Relaxed structures: amorphous SiO2/HfO2 with an oxide layer of 75% Be and 25% La

Each slab has the added oxide between SiO2 below and HfO2 above. Learned potentials melted, quenched and relaxed it. DFT then relaxed only its middle, for up to 12 steps.

A slab (Be6Hf24La2O105Si24), relaxed in r2SCAN:
161
Lattice="10.5 0 0 0 10.5 0 0 0 28" pbc="T T F"
O 1.267 0.123 5.237
O 0.49 7.967 5.342
O 6.557 0.323 5.432
O 2.345 2.781 5.409
O 3.813 0.568 5.549
O 9.202 10.196 5.478
O 9.549 5.747 5.73
O 5.148 8.707 5.838
Si 0.176 9.542 5.809
Si 2.338 1.19 5.867
O 1.743 5.409 5.894
O 7.135 4.186 6.055
O 4.388 4.452 6.122
Si 0.481 6.482 6.127
Si 5.132 10.328 6.094
O 7.004 6.656 6.151
Si 2.765 4.144 6.264
Si 8.097 5.47 6.431
Si 7.849 10.387 6.362
Si 6.256 7.944 6.769
Si 5.749 4.013 6.946
O 7.51 8.94 7.033
O 0.181 9.492 7.423
O 1.971 1.234 7.45
O 5.652 2.505 7.5
O 7.8 0.941 7.624
O 5.297 0.058 7.72
O 0.517 6.892 7.701
O 2.685 3.723 7.835
O 8.501 5.274 8.006
O 5.387 7.601 8.1
Si 6.307 1.23 8.271
O 5.978 4.854 8.336
Si 0.326 8.301 8.492
Si 2.272 2.344 8.58
Si 7.375 5.144 9.204
O 1.723 8.278 9.295
O 9.489 8.302 9.331
O 3.467 1.922 9.628
O 1.096 2.719 9.616
Si 5.471 8.113 9.616
O 6.338 1.248 9.844
O 6.914 8.761 9.908
O 4.225 9.133 9.892
O 7.743 6.445 10.117
O 7.372 3.999 10.347
Si 8.29 7.97 10.351
Si 2.719 8.851 10.373
O 5.096 6.896 10.69
Be 0.402 3.319 10.851
O 2.032 10.197 10.86
Si 3.371 2.219 11.211
O 9.517 2.865 11.287
Si 6.099 1.091 11.413
Si 8.061 3.305 11.649
O 3.635 3.763 11.633
O 2.825 7.855 11.699
O 4.566 1.347 11.846
O 8.896 8.346 11.772
O 0.948 4.398 11.955
Si 4.297 7.186 12.049
O 6.4 10.123 11.958
O 7.107 2.089 12.129
O 2.06 1.81 12.164
Si 1.58 0.258 12.273
O 0.045 0.035 12.646
Be 9.686 9.187 12.739
O 3.818 5.957 12.984
O 8.004 4.128 13.126
Si 3.814 4.328 13.126
O 5.08 8.149 13.062
Si 6.039 9.456 13.361
Si 0.888 4.237 13.514
O 2.386 10.115 13.583
O 5.137 3.75 13.814
O 7.452 8.999 13.971
O 10.466 3.019 14.126
O 2.479 4.098 14.139
Be 9.036 3.655 14.17
O 10.182 8.547 14.167
O 0.246 5.546 14.336
La 1.707 7.528 14.355
O 5.156 10.333 14.358
O 6.554 6.517 14.532
Be 3.67 10.393 14.55
Hf 6.571 4.68 14.87
La 0.807 0.93 15.138
O 8.95 0.348 15.315
Be 9.518 5.608 15.327
O 8.568 4.365 15.476
Hf 8.63 8.768 15.469
O 3.515 8.237 15.643
O 4.511 5.387 15.714
O 3.059 0.361 15.897
Hf 5.301 7.27 15.954
O 9.075 6.812 16.196
O 6.732 8.741 16.438
O 1.984 2.71 16.623
O 1.944 5.926 16.614
O 6.633 2.227 16.728
Hf 3.125 4.358 16.659
O 1.066 9.304 16.705
Hf 8.28 1.096 16.98
O 6.536 5.756 17.028
O 9.953 1.935 17.349
Hf 3.124 9.485 17.296
O 8.907 9.684 17.588
O 4.685 8.147 17.868
O 4.721 3.853 17.975
Hf 8.389 5.987 18.034
Be 6.018 4.76 18.099
O 10.031 4.758 18.107
O 4.66 0.285 18.167
Hf 1.004 2.521 18.334
Hf 6.29 9.208 18.337
Hf 5.585 2.026 18.376
Hf 1.018 6.056 18.379
Hf 0.175 9.2 18.469
O 9.95 7.36 18.599
O 1.707 0.625 18.746
O 7.194 0.705 18.802
O 2.122 4.264 18.774
O 1.973 7.946 18.784
O 7.291 4.29 18.853
O 7.368 7.622 18.907
O 0.797 2.44 20.483
O 6.043 2.446 20.488
O 0.789 5.944 20.487
O 6.041 5.94 20.473
O 0.79 9.434 20.488
O 6.044 9.435 20.482
O 3.321 2.438 20.682
O 8.57 2.442 20.676
O 3.315 5.94 20.675
O 8.568 5.942 20.685
O 3.318 9.438 20.676
O 8.569 9.443 20.689
Hf 2.206 0.688 20.968
Hf 7.457 0.692 20.972
Hf 2.205 4.189 20.966
Hf 7.454 4.193 20.967
Hf 2.2 7.689 20.97
Hf 7.456 7.691 20.967
Hf 4.789 2.439 22.071
Hf 10.041 2.442 22.065
Hf 4.791 5.939 22.058
Hf 10.039 5.941 22.074
Hf 4.789 9.437 22.064
Hf 10.041 9.441 22.076
O 0.834 0.691 22.438
O 6.083 0.689 22.439
O 0.834 4.193 22.438
O 6.083 4.196 22.439
O 0.833 7.692 22.448
O 6.082 7.686 22.434
O 3.643 0.687 22.495
O 8.894 0.698 22.5
O 3.643 4.191 22.492
O 8.892 4.19 22.495
O 3.642 7.689 22.491
O 8.891 7.692 22.5

A slab (Be6Hf24La2O105Si24), relaxed in r2SCAN:
161
Lattice="10.5 0 0 0 10.5 0 0 0 28" pbc="T T F"
O 7.506 3.908 5.042
O 5.923 6.235 5.232
O 10.264 2.8 5.32
Si 8.931 3.667 5.829
Si 6.281 4.722 5.803
O 4.933 3.802 5.875
O 3.517 6.931 5.861
O 5.306 8.948 5.874
O 1.143 0.468 5.95
O 2.437 2.69 5.956
O 9.44 5.187 6.138
Si 5.055 7.336 6.098
O 4.754 1.205 6.168
Si 0.943 2.064 6.235
O 1.452 8.335 6.356
Si 3.985 2.627 6.505
O 1.377 5.684 6.681
Si 4.836 10.209 6.832
Si 2.263 7.018 6.864
Si 1.723 9.815 6.935
O 8.547 2.899 7.211
O 6.855 5.044 7.293
O 3.308 9.922 7.26
Si 10.419 5.594 7.36
O 5.298 7.05 7.685
O 0.447 2.175 7.805
O 3.798 2.827 8.109
O 10.167 6.987 8.136
O 5.816 10.239 8.138
Si 6.586 6.3 8.277
O 7.691 7.498 8.342
Si 9.658 3 8.39
O 2.628 7.058 8.445
O 1.031 9.946 8.357
O 10.247 4.505 8.542
Si 9.045 7.588 9.212
Si 5.215 0.033 9.597
Si 4.146 2.728 9.731
O 9.499 9.091 9.672
O 3.615 10.135 9.747
O 9.091 2.444 9.761
O 6.513 5.732 9.773
Si 0.567 9.503 9.816
O 5.347 1.613 9.854
Si 2.132 6.901 9.938
O 1.217 8.099 10.298
O 2.848 2.028 10.496
O 4.546 3.995 10.573
O 8.798 6.713 10.557
O 5.867 9.646 10.764
O 1.22 0.024 10.905
Si 2.79 0.468 10.877
O 2.479 5.756 10.891
Si 7.541 5.777 11.04
Si 8.859 2.873 11.316
O 8.115 4.316 11.365
O 7.869 1.782 11.955
O 10.322 2.868 12.005
Be 4.684 4.206 12.069
O 3.742 0.152 12.231
Si 5.186 9.753 12.249
O 6.676 6.379 12.27
O 4.176 5.735 12.66
O 1.54 7.168 12.727
O 4.789 8.272 12.734
Si 2.452 5.837 12.819
O 1.936 4.265 12.865
Si 5.367 6.797 13.148
O 6.317 10.427 13.132
O 5.102 3.328 13.222
Si 7.615 0.915 13.304
Si 0.509 3.575 13.319
O 8.928 0.042 13.61
O 9.925 4.589 13.881
Be 1.448 7.367 14.241
La 3.511 2.072 14.439
O 0.991 2.452 14.417
Be 6.202 3.375 14.415
O 7.119 1.92 14.481
O 2.457 6.13 14.567
Be 8.784 4.063 14.722
O 7.311 4.551 14.665
O 5.605 6.82 14.725
O 8.448 7.649 14.68
O 0.829 8.426 15.131
Hf 9.416 9.287 15.09
O 4.692 0.377 15.405
O 5.164 3.01 15.75
Hf 7.463 6.314 15.707
O 9.154 3.193 15.93
Be 2.792 6.035 16.029
O 7.962 10.348 16.141
O 0.225 0.104 16.223
Hf 6.324 1.147 16.352
Hf 0.233 2.016 16.382
La 4.628 8.711 16.484
O 2.553 7.369 16.831
O 2.067 2.253 17.035
O 9.061 5.702 16.996
O 6.702 7.68 17.044
O 3.315 5.028 17.051
Hf 1.168 8.957 17.236
O 6.468 5.127 17.33
O 9.622 8.451 17.26
Hf 4.893 3.793 17.649
O 2.905 10.013 17.57
O 6.816 2.592 17.699
O 5.982 10.203 17.73
Hf 8.408 3.747 17.774
Hf 7.825 9.32 17.966
O 9.787 2.293 18.238
Hf 2.641 1.163 18.595
O 4.32 2.173 18.577
O 4.551 7.567 18.648
Hf 2.767 6.34 18.716
Hf 6.272 6.554 18.81
Hf 9.792 6.652 18.754
O 1.093 7.751 18.843
O 0.854 0.222 19.111
O 8.523 0.073 19.244
O 1.047 5.273 19.158
O 8.025 7.674 19.202
Be 9.861 0.984 19.293
O 4.636 5.099 19.262
O 8.263 5.072 19.295
O 2.872 1.154 20.896
O 6.372 1.158 20.896
O 9.873 1.153 20.898
O 2.87 6.402 20.88
O 6.368 6.406 20.88
O 9.874 6.402 20.884
O 2.871 3.872 21.081
O 6.373 3.877 21.083
O 9.875 3.872 21.079
O 2.871 9.127 21.088
O 6.373 9.13 21.091
O 9.871 9.127 21.087
Hf 1.124 4.989 21.362
Hf 4.621 4.988 21.362
Hf 8.125 4.988 21.36
Hf 1.122 10.241 21.379
Hf 4.622 10.241 21.378
Hf 8.123 10.242 21.381
Hf 2.872 2.404 22.479
Hf 6.373 2.406 22.478
Hf 9.874 2.406 22.478
Hf 2.87 7.648 22.47
Hf 6.371 7.649 22.47
Hf 9.871 7.65 22.471
O 1.125 6.353 22.839
O 4.62 6.351 22.837
O 8.12 6.354 22.833
O 1.125 1.107 22.855
O 4.623 1.107 22.854
O 8.123 1.109 22.855
O 4.621 3.549 22.895
O 1.122 3.551 22.897
O 8.125 3.551 22.893
O 1.12 8.794 22.901
O 4.62 8.793 22.899
O 8.122 8.794 22.902

A slab (Be6Hf24La2O105Si24), relaxed in r2SCAN:
161
Lattice="10.5 0 0 0 10.5 0 0 0 28" pbc="T T F"
O 0.204 5.249 5.235
O 2.096 7.242 5.368
O 9.776 2.42 5.489
O 7.091 1.838 5.635
O 10 7.893 5.59
O 7.37 8.236 5.573
O 4.869 7.239 5.704
O 8.949 10.359 5.699
Si 0.604 6.722 5.855
Si 8.625 1.405 6.121
Si 10.411 3.842 6.071
O 4.255 3.054 6.24
Si 3.409 7.758 6.213
Si 8.78 8.806 6.171
O 3.461 9.398 6.237
Si 6.324 7.329 6.425
Si 5.748 2.313 6.522
O 7.015 5.874 6.615
O 1.421 3.504 6.654
O 5.224 0.851 7.044
O 9.135 4.276 6.984
O 2.651 1.291 7.231
Si 2.862 2.906 7.161
Si 3.783 0.12 7.268
O 6.499 3.457 7.394
Si 7.624 4.631 7.439
O 0.657 6.54 7.472
O 3.221 7.095 7.691
O 8.755 1.414 7.764
O 8.639 8.682 7.82
O 6.136 8.044 7.889
Si 1.826 6.92 8.514
O 3.176 3.6 8.62
O 3.758 9.966 8.729
Si 7.291 8.768 8.779
O 7.843 4.937 9.002
O 7.026 10.352 9.027
Si 8.215 0.951 9.207
O 1.729 8.325 9.352
O 1.995 5.772 9.609
O 7.682 2.31 9.892
Si 2.527 4.288 9.913
Si 2.632 9.595 9.856
O 9.384 0.227 10.057
O 1.545 0.274 10.137
O 7.186 8.08 10.211
O 1.215 3.459 10.346
Si 7.834 3.88 10.271
Si 0.178 0.27 11.038
O 3.734 4.287 10.969
O 9.208 3.99 11.157
O 6.548 4.203 11.195
O 5.238 6.421 11.195
O 3.501 9.403 11.226
Si 6.459 7.452 11.501
Si 0.161 3.334 11.563
Si 5.09 4.84 11.634
O 0.021 1.714 11.833
O 0.255 9.682 12.182
O 7.605 6.846 12.386
O 5.723 8.688 12.459
Si 4.246 9.545 12.643
O 0.768 3.86 12.929
O 4.705 0.521 13.169
O 5.036 4.493 13.186
Be 0.647 8.744 13.334
O 1.427 7.424 13.402
Be 6.428 8.613 13.927
O 3.39 9.001 13.883
Be 0.61 4.973 14.003
La 7.459 5.249 13.961
O 3.971 6.602 14.343
Si 2.669 7.583 14.427
La 0.584 1.493 14.492
O 9.674 5.066 14.518
Si 5.428 0.727 14.654
O 6.425 1.985 14.693
O 3.091 2.609 14.655
O 0.487 9.439 14.74
O 6.582 7.421 14.787
O 6.23 9.821 14.829
Hf 3.734 4.481 14.889
O 1.831 5.188 14.937
Be 5.23 6.814 15.343
O 9.241 2.408 15.37
O 5.601 5.285 15.611
O 8.614 9.069 15.614
Be 9.526 4.064 15.717
Be 3.209 1.595 15.772
O 4.503 0.792 16.03
O 2.335 7.579 16.012
Si 10.148 9.054 16.068
O 1.908 1.023 16.281
Hf 7.426 2.293 16.431
O 8.052 4.276 16.37
Hf 6.977 8.812 16.666
O 0.148 4.267 16.859
O 5.21 7.526 16.864
O 10.444 7.652 16.943
O 3.265 4.449 16.956
Hf 1.56 5.917 16.963
O 10.276 10.457 16.982
O 7.802 7.019 17.137
O 5.847 3.428 17.24
O 6.833 0.382 17.269
Hf 6.633 5.42 17.391
Hf 1.696 0.481 18.175
O 8.503 2.178 18.225
Hf 4.945 0.451 18.328
O 3.242 9.615 18.268
O 3.286 1.834 18.404
Hf 4.315 3.63 18.52
Hf 9.676 3.84 18.545
O 2.701 6.437 18.479
Hf 4.09 7.745 18.531
O 8.322 9 18.504
Hf 9.249 7.129 18.57
Hf 9.172 0.258 18.68
O 8.254 5.288 18.805
O 0.286 5.702 18.948
O 0.442 1.992 19.002
O 5.366 5.571 18.953
O 5.676 9.15 18.991
O 0.456 9.536 19.105
O 5.669 2.092 19.164
O 4.436 0.405 20.666
O 9.688 0.406 20.665
O 4.436 3.905 20.668
O 9.687 3.904 20.662
O 4.437 7.404 20.664
O 9.686 7.41 20.664
O 1.716 0.409 20.859
O 6.966 0.402 20.865
O 1.715 3.908 20.861
O 6.963 3.901 20.861
O 1.714 7.41 20.856
O 6.964 7.406 20.863
Hf 0.601 2.158 21.148
Hf 0.601 5.66 21.145
Hf 5.851 5.654 21.15
Hf 0.598 9.159 21.145
Hf 5.85 2.152 21.151
Hf 5.85 9.155 21.151
Hf 8.438 3.903 22.248
Hf 3.184 7.408 22.248
Hf 3.184 0.406 22.251
Hf 8.438 0.404 22.253
Hf 3.187 3.907 22.252
Hf 8.437 7.407 22.251
O 4.481 2.155 22.624
O 9.732 2.158 22.621
O 4.483 5.659 22.624
O 9.733 5.659 22.618
O 4.475 9.155 22.618
O 9.729 9.159 22.62
O 2.039 2.159 22.677
O 7.291 2.155 22.678
O 2.041 5.66 22.672
O 7.293 5.653 22.673
O 2.034 9.159 22.675
O 7.286 9.155 22.683

A slab (Be6Hf24La2O105Si24), relaxed in r2SCAN:
161
Lattice="10.5 0 0 0 10.5 0 0 0 28" pbc="T T F"
O 7.592 0.254 5.408
O 5.003 0.852 5.398
O 8.409 8.034 5.413
O 10.147 10.115 5.634
O 2.281 0.068 5.684
O 4.732 4.597 5.848
O 7.334 5.437 5.785
Si 8.635 9.6 5.935
O 6.743 2.852 5.953
Si 6.46 1.243 6.068
O 2.041 4.934 6.121
Si 3.574 0.929 6.196
O 3.147 2.494 6.151
O 9.927 5.965 6.218
Si 8.407 6.592 6.243
Si 6.264 4.363 6.403
Si 3.355 4.049 6.536
Si 0.918 10.482 6.582
Si 0.693 5.272 6.989
O 0.814 1.424 7.305
O 8.428 9.501 7.545
O 3.861 0.274 7.672
O 6.341 0.931 7.66
O 0.218 3.897 7.654
O 7.872 6.981 7.735
O 0.94 9.397 7.786
O 5.873 8.886 7.851
O 6.105 4.55 8.035
O 3.555 4.084 8.162
O 1.153 6.205 8.217
Si 7.405 8.448 8.24
Si 5.293 10.36 8.313
Si 0.314 2.493 8.395
O 9.287 2.164 8.788
Si 4.897 4.13 9.075
Si 1.098 9.246 9.384
O 1.26 2.711 9.687
Si 1.115 6.371 9.803
O 7.515 8.462 9.85
O 2.618 9.42 9.898
O 5.095 10.431 9.905
O 0.499 7.857 9.962
O 4.907 2.839 10.077
O 4.922 5.4 10.074
O 0.264 10.403 10.113
Si 8.755 2.234 10.349
O 7.33 2.935 10.546
O 0.362 5.132 10.471
O 2.568 6.409 10.462
O 4.672 7.958 10.469
Si 4.032 9.424 10.643
Si 4.103 6.508 10.863
O 8.578 0.782 11.032
Si 0.751 3.624 10.962
Si 5.94 2.788 11.338
O 9.791 3.003 11.326
Si 9.834 10.338 11.43
Si 7.674 8.469 11.47
O 9.206 8.918 11.787
O 7.682 6.983 12.136
O 1.766 3.513 12.169
O 6.635 9.42 12.22
O 4.022 9.966 12.166
O 5.708 4.077 12.292
Be 5.558 10.443 12.294
O 5.848 1.536 12.43
O 4.201 6.434 12.465
O 0.198 0.279 12.723
O 10.035 6.043 13.183
Si 8.525 6.445 13.428
Si 6.082 4.469 13.806
O 7.482 5.233 13.917
Be 9.88 0.657 13.965
Be 6.084 1.769 14.026
Si 3.671 6.344 13.979
Be 0.641 5.635 14.113
O 2.203 5.728 14.098
La 2.287 9.655 14.101
La 1.959 2.999 14.32
O 8.525 0.442 14.643
O 4.766 5.199 14.578
O 3.307 1.135 14.746
O 6.075 3.137 14.702
O 8.46 7.45 14.734
O 3.848 7.763 14.728
O 5.946 0.61 15.007
O 0.349 1.301 14.996
O 0.61 8.474 15.066
Be 7.181 10.094 15.068
O 0.288 4.53 15.192
Be 7.071 7.326 15.363
O 6.368 8.678 15.441
Hf 4.492 1.065 16.386
O 6.439 6.259 16.35
Hf 9.574 1.02 16.507
O 3.331 3.162 16.502
Hf 9.945 8.198 16.527
O 3.28 9.661 16.505
O 8.527 2.867 16.634
Hf 4.845 8.195 16.68
O 8.436 9.676 16.683
Hf 9.986 4.339 16.946
Hf 4.921 4.568 16.864
O 3.819 6.294 16.903
O 9.224 6.261 16.952
O 0.457 2.444 17.428
O 5.637 2.502 17.354
O 0.347 10.149 17.395
O 5.542 10.177 17.509
O 1.09 7.758 17.757
O 1.11 4.799 18.067
Hf 2.211 2.956 18.192
Hf 7.542 6.322 18.175
Hf 2.111 9.658 18.157
Hf 7.357 2.893 18.272
O 6.258 4.7 18.346
Hf 2.382 6.345 18.282
O 6.183 7.871 18.28
Hf 7.288 9.617 18.32
O 3.062 1.06 18.478
O 8.309 1.04 18.627
O 3.576 4.509 18.721
O 8.719 4.476 18.743
O 3.448 8.132 18.739
O 8.685 8.071 18.757
O 2.241 2.803 20.36
O 7.49 2.806 20.371
O 2.238 6.307 20.364
O 7.486 6.309 20.377
O 2.237 9.798 20.36
O 7.484 9.802 20.373
O 4.77 2.802 20.561
O 10.017 2.804 20.565
O 4.768 6.303 20.558
O 10.014 6.304 20.565
O 4.766 9.8 20.566
O 10.013 9.8 20.569
Hf 3.656 1.051 20.843
Hf 3.654 4.552 20.843
Hf 3.651 8.05 20.846
Hf 8.905 1.052 20.855
Hf 8.902 4.553 20.858
Hf 8.899 8.052 20.859
Hf 0.995 2.8 21.948
Hf 6.239 2.801 21.955
Hf 0.989 6.301 21.951
Hf 6.234 6.301 21.958
Hf 0.993 9.798 21.95
Hf 6.238 9.8 21.958
O 2.288 1.048 22.314
O 7.535 1.054 22.326
O 2.288 4.548 22.317
O 7.534 4.549 22.332
O 2.288 8.054 22.324
O 7.534 8.056 22.338
O 5.093 1.053 22.377
O 10.348 1.052 22.378
O 5.091 4.554 22.375
O 10.347 4.554 22.379
O 5.091 8.048 22.377
O 10.345 8.049 22.382

A slab (Be6Hf24La2O105Si24), relaxed in r2SCAN:
161
Lattice="10.5 0 0 0 10.5 0 0 0 28" pbc="T T F"
O 1.678 7.81 5.104
O 2.26 10.498 5.336
O 1.025 2.388 5.546
O 1.518 5.007 5.601
O 9.948 6.637 5.569
O 4.038 8.484 5.755
O 7.526 5.428 5.874
Si 1.042 6.544 5.885
Si 2.509 8.99 5.861
Si 2.102 1.363 6.211
O 3.497 2.172 6.201
O 5.216 6.1 6.236
O 5.747 3.474 6.276
Si 0.705 3.779 6.321
O 9.637 4.157 6.294
O 5.687 0.768 6.361
Si 9.001 5.64 6.423
Si 6.244 4.941 6.722
Si 4.978 2.168 6.816
Si 4.938 7.596 6.764
O 6.199 8.6 7.036
O 2.074 9.091 7.414
O 1.365 6.654 7.484
Si 6.011 10.142 7.503
O 1.629 1.094 7.76
O 0.963 3.523 7.923
O 8.922 6.267 7.915
O 4.189 7.248 8.132
O 7.383 0.137 8.17
O 9.574 1.588 8.219
O 6.573 4.87 8.329
Si 1.471 7.997 8.409
O 4.911 2.234 8.459
O 4.709 10.22 8.528
Si 0.591 2.062 8.563
O 10.448 8.305 8.836
Si 8.236 1.189 9.038
Si 9.18 7.311 9.142
O 7.315 2.495 9.207
Si 4.316 1.041 9.304
O 7.723 8.015 9.455
Si 6.889 3.977 9.69
Si 3.831 7.254 9.701
O 2.428 8.088 9.719
O 0.898 1.833 10.094
O 3.292 5.811 10.213
O 8.637 0.553 10.47
O 8.159 4.515 10.513
O 9.601 6.583 10.529
O 5.139 7.873 10.478
O 3.664 1.137 10.644
O 5.619 3.974 10.693
Si 6.76 8.002 10.794
O 2.064 3.693 11.308
Si 8.54 5.774 11.462
Si 1.135 2.369 11.61
Si 2.679 5.139 11.579
O 7.153 6.668 11.62
O 7.136 9.3 11.669
Si 7.925 0.219 11.899
O 6.809 1.317 12.233
Be 3.554 1.412 12.183
O 10.229 2.665 12.276
Si 5.244 4.024 12.299
O 1.983 1.322 12.524
O 4.064 5.171 12.488
O 1.776 5.993 12.582
O 4.52 2.628 12.696
O 4.12 0.165 13.026
O 8.983 5.559 12.965
O 2.067 8.576 13.091
O 8.95 0.288 13.209
O 6.418 4.454 13.261
Be 9.642 1.812 13.403
Hf 3.279 7.074 13.715
Hf 5.657 1.181 13.848
Hf 2.504 10.166 14.021
O 5.309 7.096 14.174
La 0.313 4.849 14.427
Hf 7.228 5.989 14.35
O 7.964 7.828 14.446
O 9.697 2.541 14.711
O 1.98 3.372 14.696
O 6.32 9.998 14.651
O 6.567 2.338 15.202
O 3.586 8.847 15.167
Hf 8.376 9.588 15.191
O 2.537 6.477 15.338
O 8.425 4.828 15.432
O 1.516 0.777 15.501
O 3.943 1.651 15.456
Si 2.369 2.199 15.683
Hf 5.617 8.293 15.846
O 10.126 8.912 16.026
Hf 8.338 2.936 16.068
Be 2.955 7.672 16.304
O 6.422 6.417 16.384
O 8.609 0.795 16.517
O 0.011 6.162 16.574
Hf 5.305 2.485 16.842
O 7.261 9.087 16.811
O 4.342 4.227 16.972
Si 0.172 7.744 16.991
O 2.067 2.587 17.257
O 1.754 8.098 17.251
O 4.22 7.928 17.356
O 9.734 3.384 17.54
O 6.879 3.615 17.456
La 0.105 1.023 17.699
Be 7.573 10.434 17.689
O 6.305 0.91 17.767
Hf 6.229 5.343 18.054
Hf 9.948 5.193 18.322
O 9.921 7.655 18.426
Hf 3.131 3.855 18.593
O 4.388 2.256 18.707
Hf 2.993 8.95 18.747
Be 5.232 0.954 18.822
O 8.065 5.426 19.005
O 1.382 10.133 19.038
O 8.575 10.102 18.953
O 1.3 4.916 19.051
O 4.436 10.184 19.115
O 4.558 5.234 19.188
Be 9.411 8.842 19.258
O 2.9 3.659 20.77
O 6.402 3.66 20.771
O 9.902 3.661 20.773
O 2.901 8.91 20.759
O 6.399 8.912 20.759
O 9.902 8.915 20.757
O 2.901 0.936 20.953
O 6.401 0.936 20.957
O 9.901 0.94 20.955
O 2.901 6.183 20.965
O 6.402 6.184 20.963
O 9.902 6.186 20.953
Hf 1.15 10.321 21.241
Hf 4.65 10.32 21.239
Hf 8.151 10.323 21.24
Hf 1.15 5.069 21.254
Hf 4.651 5.07 21.255
Hf 8.152 5.069 21.255
Hf 2.901 2.402 22.349
Hf 2.901 7.658 22.346
Hf 6.402 7.659 22.346
Hf 9.902 7.657 22.34
Hf 6.401 2.402 22.351
Hf 9.901 2.402 22.353
O 1.152 3.695 22.726
O 4.65 3.695 22.724
O 8.15 3.695 22.727
O 1.15 8.948 22.712
O 4.649 8.949 22.713
O 8.148 8.948 22.709
O 1.151 1.252 22.772
O 4.649 1.253 22.77
O 8.151 1.253 22.773
O 1.146 6.508 22.775
O 4.652 6.508 22.778
O 8.155 6.509 22.775

A slab (Be6Hf24La2O105Si24), relaxed in r2SCAN:
161
Lattice="10.5 0 0 0 10.5 0 0 0 28" pbc="T T F"
O 0.426 2.668 5.123
O 3.056 2.138 5.245
O 5.72 2.302 5.188
O 8.345 2.953 5.275
O 6.562 4.777 5.754
Si 6.883 3.196 5.883
Si 4.426 1.811 6.036
Si 9.728 3.36 5.983
Si 1.737 2.535 6.079
O 10.031 4.957 6.109
O 4.343 6.039 6.078
O 3.531 8.483 6.156
O 1.696 6.511 6.257
O 4.562 0.267 6.412
Si 3.181 6.99 6.658
O 1.871 3.975 6.847
Si 5.746 5.693 6.803
Si 0.891 5.282 6.949
O 1.403 1.349 7.155
O 6.633 6.939 7.291
Si 4.098 9.515 7.279
O 4.299 2.592 7.459
O 6.863 2.815 7.478
O 9.836 2.84 7.538
O 9.449 0.381 8.013
Si 0.095 1.511 8.11
O 5.412 4.876 8.164
O 5.341 8.984 8.168
Si 5.512 3.273 8.278
O 3.284 7.019 8.293
O 7.892 8.933 8.34
O 2.936 9.624 8.431
O 0.522 5.616 8.487
Si 6.588 8.017 8.495
O 7.019 0.697 9.03
Si 8.362 10.276 9.052
Si 2.753 8.264 9.288
O 1.182 7.987 9.537
O 0.484 1.664 9.659
Si 0.219 6.684 9.663
O 9.147 7.032 9.694
O 5.594 2.732 9.802
O 6.558 7.27 9.945
Si 6.25 1.305 10.302
O 8.822 9.996 10.558
Si 7.922 6.634 10.662
O 3.612 8.45 10.681
O 5.053 0.305 10.756
O 7.675 5.101 10.942
O 0.469 6.058 11.113
Si 0.699 1.956 11.211
O 2.814 4.801 11.152
O 7.403 1.499 11.424
O 0.388 3.538 11.496
O 2.228 1.635 11.596
Si 4.458 9.565 11.633
Si 1.343 4.857 11.747
La 4.729 5.807 11.727
Be 8.599 0.386 11.785
O 10.036 1.284 12.209
O 7.969 7.363 12.161
O 5.678 8.707 12.246
Be 7.185 8.766 12.444
La 8.21 3.461 12.495
O 5.755 3.918 12.654
O 3.509 10.24 12.771
Si 2.821 1.206 13.083
O 7.941 9.998 13.158
O 1.247 5.141 13.342
O 3.48 6.572 13.407
Be 8.397 6.597 13.504
O 3.949 2.234 13.673
Be 0.096 1.647 13.758
Si 5.4 2.949 13.914
O 1.522 1.279 14.009
O 6.562 1.817 13.992
O 8.604 5.185 14.076
Si 2.086 6.306 14.139
Be 7.008 0.407 14.193
O 1.118 7.656 14.232
O 9.703 2.668 14.467
O 8.255 7.699 14.596
Be 8.41 9.322 14.615
O 5.637 3.928 15.19
O 9.975 9.603 15.203
Si 0.961 8.819 15.322
O 2.258 9.726 15.514
O 7.138 10.049 15.477
O 2.147 5.715 15.624
Hf 9.579 4.137 15.77
Si 8.464 6.979 16.039
O 9.811 6.133 16.199
O 7.221 6.181 16.69
O 8.001 3.555 16.913
O 0.779 8.369 16.943
O 4.473 0.699 17.019
O 0.805 3.653 16.986
Hf 5.928 4.605 17.004
O 4.156 3.393 17.135
O 4.402 5.919 17.096
O 8.364 8.253 17.095
Hf 2.666 4.759 17.224
O 4.503 8.743 17.24
Hf 9.688 9.917 17.329
Hf 2.815 10.047 17.411
Hf 6.155 10.093 17.35
O 0.692 0.665 17.51
O 8.221 0.65 17.65
Hf 4.391 2.109 18.628
Hf 0.987 2.357 18.602
Hf 7.812 2.372 18.606
O 2.377 6.256 18.578
Hf 4.299 7.291 18.594
Hf 0.655 7.328 18.723
O 2.698 1.062 18.832
O 6.134 1.051 18.813
Hf 7.689 7.143 18.782
O 6.138 3.564 18.909
O 9.527 6.283 18.94
O 6.015 6.187 19.013
O 2.608 8.772 19.049
O 6.371 8.809 18.995
O 9.646 3.054 19.128
O 2.566 3.599 19.099
O 9.83 8.992 19.115
O 0.889 7.668 20.744
O 4.39 7.669 20.744
O 7.894 7.664 20.746
O 0.889 2.417 20.754
O 4.391 2.417 20.751
O 7.899 2.415 20.754
O 0.887 4.942 20.946
O 4.389 4.941 20.947
O 7.891 4.941 20.947
O 0.889 10.195 20.938
O 4.393 10.195 20.94
O 7.892 10.192 20.935
Hf 2.637 3.828 21.237
Hf 6.14 3.829 21.238
Hf 9.639 3.824 21.241
Hf 2.639 9.081 21.224
Hf 6.141 9.078 21.228
Hf 9.64 9.075 21.224
Hf 0.889 1.16 22.334
Hf 4.392 1.164 22.333
Hf 7.893 1.157 22.333
Hf 0.888 6.416 22.33
Hf 4.387 6.417 22.331
Hf 7.89 6.414 22.333
O 2.641 2.454 22.708
O 6.139 2.455 22.708
O 9.64 2.452 22.716
O 2.636 7.708 22.696
O 6.136 7.709 22.702
O 9.64 7.707 22.702
O 2.64 0.013 22.753
O 6.144 0.013 22.756
O 9.638 0.008 22.754
O 2.637 5.267 22.761
O 6.139 5.269 22.76
O 9.637 5.265 22.763
